Relaxed crystal structures

Hg2CdBe3Te6 (I-42d), relaxed in r2SCAN+rVV10:
{"group": "I-42d", "cell": {"a": 6.131, "c": 35.39}, "sites": [["Cd", "4a", 0, 0, 0], ["Hg", "8c", 0, 0, 0.3332], ["Be", "4b", 0, 0, 0.5], ["Be", "8c", 0, 0, 0.1666], ["Te", "8d", 0.1986, 0.25, 0.125], ["Te", "16e", 0.2486, 0.6985, 0.0415]]}

Hg2CdBe3Te6 (Fdd2), relaxed in r2SCAN+rVV10:
{"group": "Fdd2", "cell": {"a": 26.026, "b": 8.672, "c": 11.788}, "sites": [["Cd", "8a", 0, 0, 0], ["Hg", "16b", 0.3333, -0.0004, -0.0004], ["Be", "8a", 0, 0, 0.4994], ["Be", "16b", 0.3334, 0.0002, 0.5003], ["Te", "16b", 0.0917, 0.0265, 0.1245], ["Te", "16b", 0.4253, 0.026, 0.1247], ["Te", "16b", 0.7587, 0.025, 0.1254]]}

Hg2CdBe3Te6 (C2), relaxed in r2SCAN+rVV10:
{"group": "C2", "cell": {"a": 13.294, "b": 6.132, "c": 17.012, "beta": 106.42}, "sites": [["Cd", "4c", 0.1665, 0, 0.7916], ["Hg", "4c", 0.5, 0.0001, 0.125], ["Hg", "4c", 0.8333, -0.0007, 0.4582], ["Be", "4c", 0.8333, 0.0008, 0.9582], ["Be", "4c", 0.1667, -0.0005, 0.2919], ["Be", "4c", 0.5, -0.0005, 0.6249], ["Te", "4c", 0.1841, 0.2493, 0.9336], ["Te", "4c", 0.5169, 0.2508, 0.2675], ["Te", "4c", 0.8507, 0.2494, 0.6003], ["Te", "2a", 0, 0.8019, 0], ["Te", "4c", 0.3333, 0.8013, 0.3329], ["Te", "4c", 0.1672, 0.1989, 0.1671], ["Te", "2b", 0, 0.6978, 0.5]]}

Hg3Cd2Be5Te10 (C2), relaxed in r2SCAN+rVV10:
{"group": "C2", "cell": {"a": 13.292, "b": 6.131, "c": 29.918, "beta": 114.58}, "sites": [["Hg", "4c", 0.1249, 0, 0.875], ["Cd", "4c", 0.5252, 0.0003, 0.0751], ["Hg", "4c", 0.9252, 0.0004, 0.2752], ["Hg", "4c", 0.3249, -0.0008, 0.4749], ["Cd", "4c", 0.7249, 0.0002, 0.6749], ["Be", "4c", 0.825, -0.0006, 0.9751], ["Be", "4c", 0.2252, 0.0006, 0.175], ["Be", "4c", 0.6252, -0.0002, 0.3752], ["Be", "4c", 0.025, -0.0004, 0.5749], ["Be", "4c", 0.4248, 0.0006, 0.7749], ["Te", "4c", 0.1701, 0.2512, 0.9604], ["Te", "4c", 0.5709, 0.2494, 0.1602], ["Te", "4c", 0.9705, 0.2513, 0.3606], ["Te", "4c", 0.3708, 0.2497, 0.5602], ["Te", "4c", 0.7706, 0.2494, 0.7601], ["Te", "2a", 0, 0.8004, 0], ["Te", "4c", 0.4002, 0.8016, 0.2001], ["Te", "4c", 0.7999, 0.8013, 0.3998], ["Te", "4c", 0.1996, 0.1988, 0.0999], ["Te", "4c", 0.6007, 0.1989, 0.3003], ["Te", "2b", 0, 0.1979, 0.5]]}

BaBeTe2 (I4/mcm), relaxed in r2SCAN+rVV10:
{"group": "I4/mcm", "cell": {"a": 8.112, "c": 7.102}, "sites": [["Ba", "4a", 0, 0, 0.25], ["Be", "4b", 0, 0.5, 0.25], ["Te", "8h", 0.158, 0.658, 0]]}

Hg3Cd2Be5Te10 (Pna21), relaxed in r2SCAN+rVV10:
{"group": "Pna2_1", "cell": {"a": 7.326, "b": 42.952, "c": 7.05}, "sites": [["Hg", "4a", 0.0866, 0.1247, 0.9942], ["Cd", "4a", 0.087, 0.3248, 0.9898], ["Hg", "4a", 0.0861, 0.5249, 0.9949], ["Cd", "4a", 0.0864, 0.7247, 0.9895], ["Hg", "4a", 0.0864, 0.925, 0.994], ["Be", "4a", 0.0737, 0.0252, -0.011], ["Be", "4a", 0.0742, 0.2252, -0.0129], ["Be", "4a", 0.0733, 0.4252, -0.0115], ["Be", "4a", 0.0731, 0.6251, -0.0119], ["Be", "4a", 0.0734, 0.8253, -0.0124], ["Te", "4a", 0.06, 0.0202, 0.3359], ["Te", "4a", 0.0601, 0.2203, 0.3349], ["Te", "4a", 0.0597, 0.4204, 0.3356], ["Te", "4a", 0.0591, 0.6203, 0.3353], ["Te", "4a", 0.0598, 0.8204, 0.3351], ["Te", "4a", 0.1066, 0.1295, 0.391], ["Te", "4a", 0.1067, 0.3297, 0.3874], ["Te", "4a", 0.1065, 0.5296, 0.3915], ["Te", "4a", 0.1059, 0.7296, 0.3873], ["Te", "4a", 0.1065, 0.9297, 0.391]]}

Hg3Cd2Be5Te10 (I-42d), relaxed in r2SCAN+rVV10:
{"group": "I-42d", "cell": {"a": 6.132, "c": 58.966}, "sites": [["Hg", "4a", 0, 0, 0], ["Hg", "8c", 0, 0, 0.2], ["Cd", "8c", 0, 0, 0.4], ["Be", "4b", 0, 0, 0.5], ["Be", "8c", 0, 0, 0.1], ["Be", "8c", 0, 0, 0.3], ["Te", "8d", 0.1995, 0.25, 0.125], ["Te", "16e", 0.3019, 0.25, 0.025], ["Te", "16e", 0.2511, 0.8013, 0.0751]]}
